Relaxed structures from a DFT study of SiH3N(C(CH3)(NCH(CH3)2))(CH(CH3)2) adsorbed on Si-terminated NiSi2(111)

They can include metastable forms and reference structures, such as a clean host or a free molecule. Learned potentials proposed many of the starting structures, and made any amorphous part.

A slab (C8H20N2Ni48Si97), relaxed in rev-vdW-DF2 with the first 72 atoms held:
175
Lattice="13.3188 0 0 -6.6594 11.5344 0 0 0 30" pbc="T T F"
Si 2.22 0 6
Si 8.879 0 6
Si -1.11 1.922 6
Si 5.549 1.922 6
Si 2.22 3.845 6
Si 8.879 3.845 6
Si -1.11 5.767 6
Si 5.55 5.767 6
Si -4.44 7.69 6
Si 2.22 7.69 6
Si -1.11 9.612 6
Si 5.55 9.612 6
Ni 4.44 0 6.785
Ni 11.099 0 6.785
Ni 1.11 1.922 6.785
Ni 7.769 1.922 6.785
Ni -2.22 3.845 6.785
Ni 4.44 3.845 6.785
Ni 1.11 5.767 6.785
Ni 7.769 5.767 6.785
Ni -2.22 7.69 6.785
Ni 4.44 7.69 6.785
Ni -5.549 9.612 6.785
Ni 1.11 9.612 6.785
Si 0 0 7.57
Si 6.659 0 7.57
Si 3.33 1.922 7.57
Si 9.989 1.922 7.57
Si 0 3.845 7.57
Si 6.659 3.845 7.57
Si -3.33 5.767 7.57
Si 3.33 5.767 7.57
Si 0 7.69 7.57
Si 6.659 7.69 7.57
Si -3.33 9.612 7.57
Si 3.33 9.612 7.57
Si 4.44 0 9.139
Si 11.099 0 9.139
Si 1.11 1.922 9.139
Si 7.769 1.922 9.139
Si -2.22 3.845 9.139
Si 4.44 3.845 9.139
Si 1.11 5.767 9.139
Si 7.769 5.767 9.139
Si -2.22 7.69 9.139
Si 4.44 7.69 9.139
Si -5.549 9.612 9.139
Si 1.11 9.612 9.139
Ni 0 0 9.924
Ni 6.659 0 9.924
Ni 3.33 1.922 9.924
Ni 9.989 1.922 9.924
Ni 0 3.845 9.924
Ni 6.659 3.845 9.924
Ni -3.33 5.767 9.924
Ni 3.33 5.767 9.924
Ni 0 7.69 9.924
Ni 6.659 7.69 9.924
Ni -3.33 9.612 9.924
Ni 3.33 9.612 9.924
Si 2.22 0 10.709
Si 8.879 0 10.709
Si -1.11 1.922 10.709
Si 5.549 1.922 10.709
Si 2.22 3.845 10.709
Si 8.879 3.845 10.709
Si -1.11 5.767 10.709
Si 5.55 5.767 10.709
Si -4.44 7.69 10.709
Si 2.22 7.69 10.709
Si -1.11 9.612 10.709
Si 5.55 9.612 10.709
Si 0.004 0.01 12.275
Si 6.665 0.01 12.276
Si 3.334 1.932 12.275
Si 9.995 1.932 12.276
Si 0.005 3.855 12.275
Si 6.664 3.855 12.275
Si -3.324 5.778 12.274
Si 3.335 5.776 12.276
Si 0.006 7.699 12.276
Si 6.664 7.699 12.276
Si -3.324 9.622 12.276
Si 3.335 9.62 12.276
Ni 2.222 0.009 13.067
Ni 8.885 0.007 13.067
Ni -1.105 1.931 13.07
Ni 5.553 1.931 13.067
Ni 2.224 3.852 13.069
Ni 8.884 3.855 13.066
Ni -1.105 5.776 13.068
Ni 5.554 5.774 13.069
Ni -4.436 7.697 13.069
Ni 2.224 7.697 13.069
Ni -1.104 9.62 13.069
Ni 5.553 9.62 13.069
Si 7.772 1.927 13.848
Si 4.441 0.005 13.852
Si 11.101 0.005 13.855
Si 1.112 1.928 13.856
Si 4.442 3.849 13.856
Si -2.217 3.851 13.854
Si 1.112 5.772 13.856
Si 7.772 5.772 13.855
Si -2.217 7.695 13.854
Si 4.442 7.694 13.856
Si -5.548 9.617 13.854
Si 1.114 9.616 13.857
Si 2.22 0.011 15.444
Si 8.884 0.008 15.445
Si -1.104 1.933 15.447
Si 5.554 1.931 15.447
Si 2.225 3.853 15.447
Si 8.884 3.856 15.443
Si -1.105 5.779 15.446
Si 5.555 5.776 15.448
Si -4.438 7.697 15.446
Si -1.103 9.621 15.446
Si 5.553 9.621 15.447
Si 2.223 7.697 15.45
Ni 4.44 0.009 16.159
Ni 11.104 0.011 16.166
Ni 1.114 1.932 16.168
Ni 7.775 1.931 16.151
Ni -2.214 3.857 16.163
Ni 4.445 3.852 16.166
Ni 1.114 5.775 16.165
Ni 7.774 5.776 16.167
Ni -2.216 7.7 16.163
Ni 4.443 7.699 16.164
Ni -5.548 9.621 16.164
Ni 1.116 9.62 16.166
Si 0.003 0.009 16.901
Si 6.658 0.004 16.895
Si 3.335 1.93 16.901
Si 9.995 1.937 16.888
Si 0.005 3.856 16.898
Si 6.668 3.85 16.898
Si -3.324 5.779 16.899
Si 3.336 5.773 16.896
Si 0.003 7.7 16.906
Si 6.661 7.699 16.902
Si -3.33 9.622 16.882
Si 3.336 9.624 16.898
H 8.346 0.862 19.169
H 2.028 7.623 19.187
H 6.289 1.938 19.288
H -1.286 9.151 19.52
H 3.176 9.775 19.681
H -2.696 10.223 19.778
H 3.641 7.357 19.912
C 2.629 7.748 20.102
H 9.616 0.203 20.218
C 8.567 0.513 20.192
H 4.192 1.166 20.207
C -1.993 9.533 20.272
Si 5.643 1.343 20.492
C 2.676 9.22 20.511
C 0.984 10.919 20.591
H -2.572 8.68 20.661
N 1.316 9.682 20.714
H 8.45 1.377 20.865
H 2.157 7.149 20.896
N -0.34 11.295 20.854
C -1.233 10.233 21.396
H 5.799 2.299 21.631
H 4.53 9.012 21.643
C 3.51 9.401 21.785
H -0.546 9.499 21.843
H 3.58 10.46 22.074
H -2.915 11.463 22.103
C -2.156 10.766 22.49
H 3.039 8.854 22.615
H -2.695 9.926 22.951
H -1.583 11.275 23.279

A slab (C8H20N2Ni48Si97), relaxed in rev-vdW-DF2 with the first 72 atoms held:
175
Lattice="13.3188 0 0 -6.6594 11.5344 0 0 0 30" pbc="T T F"
Si 2.22 0 6
Si 8.879 0 6
Si -1.11 1.922 6
Si 5.549 1.922 6
Si 2.22 3.845 6
Si 8.879 3.845 6
Si -1.11 5.767 6
Si 5.55 5.767 6
Si -4.44 7.69 6
Si 2.22 7.69 6
Si -1.11 9.612 6
Si 5.55 9.612 6
Ni 4.44 0 6.785
Ni 11.099 0 6.785
Ni 1.11 1.922 6.785
Ni 7.769 1.922 6.785
Ni -2.22 3.845 6.785
Ni 4.44 3.845 6.785
Ni 1.11 5.767 6.785
Ni 7.769 5.767 6.785
Ni -2.22 7.69 6.785
Ni 4.44 7.69 6.785
Ni -5.549 9.612 6.785
Ni 1.11 9.612 6.785
Si 0 0 7.57
Si 6.659 0 7.57
Si 3.33 1.922 7.57
Si 9.989 1.922 7.57
Si 0 3.845 7.57
Si 6.659 3.845 7.57
Si -3.33 5.767 7.57
Si 3.33 5.767 7.57
Si 0 7.69 7.57
Si 6.659 7.69 7.57
Si -3.33 9.612 7.57
Si 3.33 9.612 7.57
Si 4.44 0 9.139
Si 11.099 0 9.139
Si 1.11 1.922 9.139
Si 7.769 1.922 9.139
Si -2.22 3.845 9.139
Si 4.44 3.845 9.139
Si 1.11 5.767 9.139
Si 7.769 5.767 9.139
Si -2.22 7.69 9.139
Si 4.44 7.69 9.139
Si -5.549 9.612 9.139
Si 1.11 9.612 9.139
Ni 0 0 9.924
Ni 6.659 0 9.924
Ni 3.33 1.922 9.924
Ni 9.989 1.922 9.924
Ni 0 3.845 9.924
Ni 6.659 3.845 9.924
Ni -3.33 5.767 9.924
Ni 3.33 5.767 9.924
Ni 0 7.69 9.924
Ni 6.659 7.69 9.924
Ni -3.33 9.612 9.924
Ni 3.33 9.612 9.924
Si 2.22 0 10.709
Si 8.879 0 10.709
Si -1.11 1.922 10.709
Si 5.549 1.922 10.709
Si 2.22 3.845 10.709
Si 8.879 3.845 10.709
Si -1.11 5.767 10.709
Si 5.55 5.767 10.709
Si -4.44 7.69 10.709
Si 2.22 7.69 10.709
Si -1.11 9.612 10.709
Si 5.55 9.612 10.709
Si 0.005 0.009 12.275
Si 6.665 0.009 12.276
Si 3.335 1.933 12.275
Si 9.994 1.932 12.275
Si 0.005 3.855 12.277
Si 6.665 3.854 12.276
Si -3.324 5.775 12.275
Si 3.335 5.776 12.276
Si 0.006 7.698 12.276
Si 6.665 7.697 12.276
Si -3.324 9.619 12.275
Si 3.335 9.62 12.275
Ni 2.226 0.008 13.063
Ni 8.884 0.007 13.069
Ni -1.107 1.931 13.069
Ni 5.554 1.93 13.069
Ni 2.224 3.854 13.069
Ni 8.884 3.852 13.071
Ni -1.106 5.776 13.072
Ni 5.553 5.773 13.071
Ni -4.434 7.694 13.067
Ni 2.224 7.697 13.07
Ni -1.105 9.618 13.068
Ni 5.553 9.618 13.066
Si -5.545 9.616 13.846
Si 4.443 0.004 13.853
Si 11.102 0.004 13.853
Si 1.113 1.926 13.851
Si 7.772 1.927 13.854
Si -2.218 3.85 13.857
Si 4.441 3.848 13.858
Si 1.112 5.771 13.857
Si 7.772 5.772 13.856
Si -2.218 7.695 13.859
Si 4.442 7.693 13.855
Si 1.112 9.615 13.854
Si 2.227 0.007 15.438
Si 8.886 0.007 15.445
Si -1.107 1.933 15.446
Si 5.555 1.932 15.447
Si 2.223 3.854 15.449
Si 8.884 3.853 15.45
Si 5.552 5.772 15.449
Si -4.433 7.696 15.447
Si 2.225 7.695 15.449
Si -1.104 9.618 15.444
Si 5.552 9.617 15.44
Si -1.107 5.777 15.452
Ni 4.446 0.009 16.163
Ni 11.104 0.007 16.163
Ni 1.115 1.927 16.157
Ni 7.774 1.929 16.163
Ni 4.441 3.849 16.169
Ni -2.216 3.854 16.168
Ni 1.113 5.775 16.166
Ni 7.774 5.776 16.166
Ni -2.217 7.703 16.171
Ni 4.444 7.696 16.166
Ni -5.543 9.618 16.15
Ni 1.117 9.617 16.163
Si 0.008 -0.001 16.872
Si 6.667 0.002 16.885
Si 3.326 1.922 16.901
Si 9.994 1.929 16.901
Si 0.006 3.851 16.901
Si 6.665 3.855 16.899
Si -3.325 5.778 16.905
Si 3.334 5.773 16.905
Si 0.004 7.698 16.902
Si 6.663 7.7 16.892
Si -3.326 9.634 16.904
Si 3.337 9.62 16.899
H 5.423 2.019 18.955
H 2.135 3.684 19.214
H -4.34 8.368 19.161
H 0.639 1.959 19.482
H 7.106 9.968 19.64
H -0.086 0.397 19.899
H 6.527 1.023 19.929
H -2.217 11.386 19.927
C 5.62 1.645 19.973
C -4.835 8.397 20.144
C 0.674 1.127 20.203
H 7.708 7.616 20.163
C 2.046 0.493 20.265
N 3.122 1.401 20.273
N -4.368 10.767 20.344
Si 2.825 3.138 20.423
C -5.436 9.776 20.415
C 4.468 0.794 20.496
H 5.843 2.508 20.616
H 4.129 3.823 20.585
H -4.075 8.162 20.905
H 0.387 1.523 21.19
H 1.973 3.433 21.614
C 7.213 9.786 21.795
H 6.45 8.994 21.859
C 4.668 0.457 21.975
H 6.727 10.746 22.014
H -1.032 11.471 22.119
H -2.795 11.338 22.337
H 4.689 1.377 22.583
H -5.35 9.6 22.574

A slab (C8H20N2Ni48Si97), relaxed in rev-vdW-DF2 with the first 72 atoms held:
175
Lattice="13.3188 0 0 -6.6594 11.5344 0 0 0 30" pbc="T T F"
Si 2.22 0 6
Si 8.879 0 6
Si -1.11 1.922 6
Si 5.549 1.922 6
Si 2.22 3.845 6
Si 8.879 3.845 6
Si -1.11 5.767 6
Si 5.55 5.767 6
Si -4.44 7.69 6
Si 2.22 7.69 6
Si -1.11 9.612 6
Si 5.55 9.612 6
Ni 4.44 0 6.785
Ni 11.099 0 6.785
Ni 1.11 1.922 6.785
Ni 7.769 1.922 6.785
Ni -2.22 3.845 6.785
Ni 4.44 3.845 6.785
Ni 1.11 5.767 6.785
Ni 7.769 5.767 6.785
Ni -2.22 7.69 6.785
Ni 4.44 7.69 6.785
Ni -5.549 9.612 6.785
Ni 1.11 9.612 6.785
Si 0 0 7.57
Si 6.659 0 7.57
Si 3.33 1.922 7.57
Si 9.989 1.922 7.57
Si 0 3.845 7.57
Si 6.659 3.845 7.57
Si -3.33 5.767 7.57
Si 3.33 5.767 7.57
Si 0 7.69 7.57
Si 6.659 7.69 7.57
Si -3.33 9.612 7.57
Si 3.33 9.612 7.57
Si 4.44 0 9.139
Si 11.099 0 9.139
Si 1.11 1.922 9.139
Si 7.769 1.922 9.139
Si -2.22 3.845 9.139
Si 4.44 3.845 9.139
Si 1.11 5.767 9.139
Si 7.769 5.767 9.139
Si -2.22 7.69 9.139
Si 4.44 7.69 9.139
Si -5.549 9.612 9.139
Si 1.11 9.612 9.139
Ni 0 0 9.924
Ni 6.659 0 9.924
Ni 3.33 1.922 9.924
Ni 9.989 1.922 9.924
Ni 0 3.845 9.924
Ni 6.659 3.845 9.924
Ni -3.33 5.767 9.924
Ni 3.33 5.767 9.924
Ni 0 7.69 9.924
Ni 6.659 7.69 9.924
Ni -3.33 9.612 9.924
Ni 3.33 9.612 9.924
Si 2.22 0 10.709
Si 8.879 0 10.709
Si -1.11 1.922 10.709
Si 5.549 1.922 10.709
Si 2.22 3.845 10.709
Si 8.879 3.845 10.709
Si -1.11 5.767 10.709
Si 5.55 5.767 10.709
Si -4.44 7.69 10.709
Si 2.22 7.69 10.709
Si -1.11 9.612 10.709
Si 5.55 9.612 10.709
Si 0.005 0.009 12.275
Si 6.665 0.009 12.275
Si 3.335 1.93 12.276
Si 9.995 1.931 12.276
Si 0.005 3.853 12.274
Si 6.666 3.853 12.275
Si -3.324 5.777 12.276
Si 3.335 5.777 12.275
Si 0.005 7.699 12.275
Si 6.665 7.701 12.275
Si -3.324 9.621 12.276
Si 3.334 9.623 12.277
Ni 2.223 0.006 13.071
Ni 8.883 0.009 13.072
Ni -1.105 1.93 13.07
Ni 5.555 1.928 13.067
Ni 2.223 3.851 13.066
Ni 8.884 3.852 13.067
Ni -1.105 5.774 13.068
Ni 5.556 5.775 13.063
Ni -4.435 7.698 13.068
Ni 2.223 7.698 13.068
Ni -1.105 9.62 13.071
Ni 5.553 9.621 13.068
Si 4.444 3.849 13.846
Si 4.442 0.005 13.856
Si 11.101 0.004 13.857
Si 1.112 1.926 13.855
Si 7.771 1.928 13.859
Si -2.217 3.848 13.854
Si 1.113 5.771 13.852
Si 7.773 5.771 13.853
Si -2.217 7.694 13.854
Si 4.443 7.694 13.85
Si -5.548 9.615 13.858
Si 1.112 9.617 13.857
Si 2.223 0.005 15.449
Si -1.105 1.928 15.449
Si 5.557 1.929 15.447
Si 2.222 3.85 15.44
Si 8.885 3.852 15.444
Si -1.103 5.775 15.445
Si 5.557 5.775 15.438
Si -4.434 7.7 15.447
Si 2.222 7.701 15.446
Si -1.104 9.621 15.45
Si 5.552 9.622 15.449
Si 8.882 0.011 15.451
Ni 4.444 0.01 16.166
Ni 11.102 0.009 16.166
Ni 1.114 1.929 16.166
Ni 7.772 1.936 16.17
Ni -2.213 3.85 16.163
Ni 4.446 3.852 16.15
Ni 1.115 5.774 16.162
Ni 7.776 5.777 16.163
Ni -2.214 7.697 16.162
Ni 4.444 7.695 16.157
Ni -5.548 9.617 16.168
Ni 1.114 9.622 16.168
Si 0.004 0.006 16.905
Si 6.664 0.012 16.905
Si 3.334 1.934 16.892
Si 9.992 1.932 16.902
Si 0.007 3.853 16.898
Si 6.664 3.868 16.903
Si -3.322 5.769 16.884
Si 3.338 5.767 16.871
Si 0.005 7.697 16.901
Si 6.656 7.689 16.9
Si -3.324 9.623 16.898
Si 3.335 9.619 16.901
H 8.759 7.805 18.935
H 5.697 2.587 19.143
H 5.456 9.44 19.205
H 3.975 7.699 19.48
H 3.815 4.172 19.636
H 7.801 5.626 19.903
H 3.267 6.128 19.896
H -3.444 6.817 19.906
C 8.962 7.43 19.951
C 5.21 2.612 20.131
H 4.441 1.824 20.156
C 4.021 6.865 20.197
N 5.657 4.986 20.326
C 5.4 6.245 20.251
N 6.467 7.163 20.255
C 4.599 3.986 20.405
Si 6.154 8.896 20.411
C 7.819 6.568 20.475
H -4.141 8.295 20.595
H 7.452 9.594 20.572
H 5.979 2.385 20.885
H 3.736 7.255 21.187
H 5.301 9.18 21.604
C 3.939 3.99 21.791
H 3.186 3.191 21.86
H 3.446 4.945 22.013
C 8.024 6.231 21.953
H 8.988 5.718 22.095
H 7.226 5.57 22.314
H 4.703 3.812 22.564
H 8.037 7.149 22.561

A slab (C8H20N2Ni48Si97), relaxed in rev-vdW-DF2 with the first 72 atoms held:
175
Lattice="13.3188 0 0 -6.6594 11.5344 0 0 0 30" pbc="T T F"
Si 2.22 0 6
Si 8.879 0 6
Si -1.11 1.922 6
Si 5.549 1.922 6
Si 2.22 3.845 6
Si 8.879 3.845 6
Si -1.11 5.767 6
Si 5.55 5.767 6
Si -4.44 7.69 6
Si 2.22 7.69 6
Si -1.11 9.612 6
Si 5.55 9.612 6
Ni 4.44 0 6.785
Ni 11.099 0 6.785
Ni 1.11 1.922 6.785
Ni 7.769 1.922 6.785
Ni -2.22 3.845 6.785
Ni 4.44 3.845 6.785
Ni 1.11 5.767 6.785
Ni 7.769 5.767 6.785
Ni -2.22 7.69 6.785
Ni 4.44 7.69 6.785
Ni -5.549 9.612 6.785
Ni 1.11 9.612 6.785
Si 0 0 7.57
Si 6.659 0 7.57
Si 3.33 1.922 7.57
Si 9.989 1.922 7.57
Si 0 3.845 7.57
Si 6.659 3.845 7.57
Si -3.33 5.767 7.57
Si 3.33 5.767 7.57
Si 0 7.69 7.57
Si 6.659 7.69 7.57
Si -3.33 9.612 7.57
Si 3.33 9.612 7.57
Si 4.44 0 9.139
Si 11.099 0 9.139
Si 1.11 1.922 9.139
Si 7.769 1.922 9.139
Si -2.22 3.845 9.139
Si 4.44 3.845 9.139
Si 1.11 5.767 9.139
Si 7.769 5.767 9.139
Si -2.22 7.69 9.139
Si 4.44 7.69 9.139
Si -5.549 9.612 9.139
Si 1.11 9.612 9.139
Ni 0 0 9.924
Ni 6.659 0 9.924
Ni 3.33 1.922 9.924
Ni 9.989 1.922 9.924
Ni 0 3.845 9.924
Ni 6.659 3.845 9.924
Ni -3.33 5.767 9.924
Ni 3.33 5.767 9.924
Ni 0 7.69 9.924
Ni 6.659 7.69 9.924
Ni -3.33 9.612 9.924
Ni 3.33 9.612 9.924
Si 2.22 0 10.709
Si 8.879 0 10.709
Si -1.11 1.922 10.709
Si 5.549 1.922 10.709
Si 2.22 3.845 10.709
Si 8.879 3.845 10.709
Si -1.11 5.767 10.709
Si 5.55 5.767 10.709
Si -4.44 7.69 10.709
Si 2.22 7.69 10.709
Si -1.11 9.612 10.709
Si 5.55 9.612 10.709
Si 0.006 0.009 12.276
Si 6.665 0.009 12.275
Si 3.336 1.931 12.275
Si 9.995 1.932 12.276
Si 0.005 3.853 12.275
Si 6.665 3.854 12.276
Si -3.324 5.776 12.276
Si 3.335 5.776 12.275
Si 0.005 7.698 12.276
Si 6.665 7.698 12.275
Si -3.324 9.621 12.275
Si 3.335 9.621 12.275
Ni 2.225 0.007 13.068
Ni 8.884 0.007 13.069
Ni -1.106 1.93 13.069
Ni 5.554 1.929 13.07
Ni 2.224 3.852 13.067
Ni 8.884 3.852 13.069
Ni -1.105 5.772 13.068
Ni 5.554 5.775 13.069
Ni -4.436 7.697 13.068
Ni 2.225 7.696 13.069
Ni -1.105 9.621 13.067
Ni 5.554 9.618 13.068
Si -2.216 7.693 13.85
Si 4.442 0.004 13.856
Si 11.103 0.003 13.854
Si 1.113 1.926 13.854
Si 7.773 1.926 13.855
Si -2.217 3.848 13.859
Si 4.441 3.849 13.853
Si 1.112 5.77 13.855
Si 7.772 5.771 13.856
Si 4.443 7.693 13.855
Si -5.546 9.615 13.853
Si 1.113 9.616 13.854
Si 2.227 0.007 15.445
Si 8.885 0.006 15.446
Si -1.103 1.932 15.449
Si 5.554 1.927 15.447
Si 2.223 3.852 15.445
Si 8.885 3.855 15.449
Si -1.105 5.771 15.446
Si 5.555 5.777 15.446
Si -4.434 7.697 15.448
Si 2.228 7.697 15.446
Si -1.104 9.622 15.445
Si 5.555 9.616 15.445
Ni 4.445 0.007 16.168
Ni 11.107 0.006 16.162
Ni 1.115 1.93 16.162
Ni 7.775 1.929 16.164
Ni -2.216 3.851 16.171
Ni 4.442 3.852 16.161
Ni 1.115 5.773 16.165
Ni 7.776 5.776 16.166
Ni -2.212 7.697 16.155
Ni 4.445 7.696 16.167
Ni -5.544 9.618 16.161
Ni 1.117 9.62 16.164
Si 0.009 0.004 16.888
Si 6.666 0.008 16.901
Si 3.332 1.93 16.898
Si 9.997 1.925 16.892
Si 0.003 3.855 16.909
Si 6.657 3.852 16.885
Si -3.318 5.778 16.905
Si 3.334 5.773 16.898
Si 0.01 7.696 16.88
Si 6.666 7.697 16.902
Si -3.325 9.616 16.9
Si 3.337 9.621 16.9
H 8.301 4.403 19.187
H -0.397 2.049 19.293
H -4.281 7.795 19.287
H -1.676 7.76 19.313
H 10.461 1.801 19.607
H 8.778 2.767 19.691
C 8.744 3.816 20.006
H 12.503 0.504 20.09
C -0.813 1.6 20.207
H -0.994 5.519 20.285
C 10.122 4.318 20.364
C -1.438 7.624 20.378
C 11.096 2.127 20.467
N -3.05 5.708 20.484
H 7.647 6.224 20.505
Si 8.969 6.899 20.484
H -0.374 7.868 20.517
N 11.154 3.574 20.56
C -1.679 6.186 20.834
H 8.059 3.889 20.866
H -0.148 1.866 21.044
H -2.015 8.358 20.964
H 10.519 0.418 21.692
C 10.515 1.517 21.748
H -4.231 7.75 21.705
H 9.482 1.851 21.922
C -1.411 6.026 22.331
H 11.123 1.823 22.613
H -1.558 4.983 22.638
H -0.374 6.312 22.563
H -2.082 6.674 22.918
